Relaxed surfaces of Tb2Ni2Zn (Immm)

Miller indices refer to the conventional cell with roughly a = 4.2 Å, b = 5.3 Å, c = 8.1 Å. A slab's termination, or an adsorbate's site, needn't be the most stable one. Unless it was free, the lattice is the bulk crystal's, which may come from another functional.

A (001) slab (4 Ni, 4 Tb and 2 Zn atoms), relaxed in RPBE:
10
Lattice="4.2818 0 0 0 5.4742 0 0 0 22.8646" pbc="T T F"
Tb 0 0 7.858
Ni 2.141 1.28 9.327
Zn 0 2.737 9.337
Ni 2.141 4.194 9.327
Tb 0 0 11.079
Tb 2.141 2.737 11.785
Zn 2.141 0 13.527
Ni 0 1.457 13.538
Ni 0 4.017 13.538
Tb 2.141 2.737 15.006

A (001) slab with H added as an adsorbate (1 H, 8 Ni, 8 Tb and 4 Zn atoms), relaxed in RPBE with the first 10 atoms held:
21
Lattice="4.2818 5.4742 0 -4.2818 5.4742 0 0 0 22.8646" pbc="T T F"
Tb 0 0 6.608
Tb 0 5.474 6.608
Zn 0 2.737 8.087
Ni -2.141 4.194 8.077
Ni 2.141 4.194 8.077
Ni -2.141 6.755 8.077
Ni 2.141 6.755 8.077
Zn 0 8.211 8.087
Tb 0 0 9.829
Tb 0 5.474 9.829
Tb -2.092 8.211 10.584
Tb 2.091 8.211 10.584
Ni -0.001 1.413 12.228
Ni -0.001 4.062 12.228
Zn -2.141 5.475 12.327
Zn 2.14 5.474 12.327
Ni 0 6.948 12.29
Ni 0 9.475 12.29
Tb -1.814 2.737 13.876
Tb 1.811 2.737 13.877
H -0.001 2.738 15.234

A (001) slab with H added as an adsorbate (1 H, 8 Ni, 8 Tb and 4 Zn atoms), relaxed in RPBE with the first 10 atoms held:
21
Lattice="4.2818 5.4742 0 -4.2818 5.4742 0 0 0 22.8646" pbc="T T F"
Tb 0 0 6.608
Tb 0 5.474 6.608
Zn 0 2.737 8.087
Ni -2.141 4.194 8.077
Ni 2.141 4.194 8.077
Ni -2.141 6.755 8.077
Ni 2.141 6.755 8.077
Zn 0 8.211 8.087
Tb 0 0 9.829
Tb 0 5.474 9.829
Tb -2.139 2.738 10.542
Tb 2.139 2.738 10.542
Ni 0.001 9.443 12.225
Ni 0.001 4.098 12.25
Zn -2.146 5.474 12.257
Zn 2.148 5.474 12.258
Ni 0.002 6.916 12.269
Ni 0.001 1.442 12.455
Tb -2.053 2.728 13.779
Tb 2.059 2.725 13.778
H 0.002 1.667 14.134

A (001) slab with H added as an adsorbate (1 H, 8 Ni, 8 Tb and 4 Zn atoms), relaxed in RPBE with the first 10 atoms held:
21
Lattice="4.2818 5.4742 0 -4.2818 5.4742 0 0 0 22.8646" pbc="T T F"
Tb 0 0 6.608
Tb 0 5.474 6.608
Zn 0 2.737 8.087
Ni -2.141 4.194 8.077
Ni 2.141 4.194 8.077
Ni -2.141 6.755 8.077
Ni 2.141 6.755 8.077
Zn 0 8.211 8.087
Tb 0 0 9.829
Tb 0 5.474 9.829
Tb -2.145 2.745 10.527
Tb -2.145 8.204 10.527
Zn -2.054 5.474 12.244
Zn 2.039 5.474 12.233
Ni -0.001 3.916 12.284
Ni -0.001 7.032 12.284
Ni -0.004 1.354 12.443
Ni -0.004 9.595 12.443
H 4.027 5.474 13.373
Tb -2.139 2.747 13.769
Tb -2.139 8.202 13.769

A (001) slab with H added as an adsorbate (1 H, 8 Ni, 8 Tb and 4 Zn atoms), relaxed in RPBE with the first 10 atoms held:
21
Lattice="4.2818 5.4742 0 -4.2818 5.4742 0 0 0 22.8646" pbc="T T F"
Tb 0 0 6.608
Tb 0 5.474 6.608
Zn 0 2.737 8.087
Ni -2.141 4.194 8.077
Ni 2.141 4.194 8.077
Ni -2.141 6.755 8.077
Ni 2.141 6.755 8.077
Zn 0 8.211 8.087
Tb 0 0 9.829
Tb 0 5.474 9.829
Tb -2.141 2.738 10.551
Tb -2.141 8.21 10.579
Ni -0.052 1.443 12.265
Ni -0.052 4.024 12.262
Zn -2.141 5.492 12.287
Zn 2.141 5.452 12.27
Ni 0.052 6.918 12.265
Ni 0.052 9.498 12.262
Tb 2.141 8.195 13.786
Tb 2.141 2.745 13.852
H 2.141 2.782 15.893

A (001) slab (8 Ni, 8 Tb and 4 Zn atoms), relaxed in RPBE with the first 10 atoms held:
20
Lattice="4.2818 5.4742 0 -4.2818 5.4742 0 0 0 22.8646" pbc="T T F"
Tb 0 0 6.608
Tb 0 5.474 6.608
Zn 0 2.737 8.087
Ni -2.141 4.194 8.077
Ni 2.141 4.194 8.077
Ni -2.141 6.755 8.077
Ni 2.141 6.755 8.077
Zn 0 8.211 8.087
Tb 0 0 9.829
Tb 0 5.474 9.829
Tb -2.14 8.211 10.532
Tb 2.14 8.211 10.532
Ni 0 1.461 12.283
Ni 0 4.013 12.283
Zn -2.141 5.474 12.277
Zn 2.141 5.474 12.277
Ni 0 6.937 12.281
Ni 0 9.486 12.281
Tb -2.136 2.737 13.755
Tb 2.136 2.737 13.755
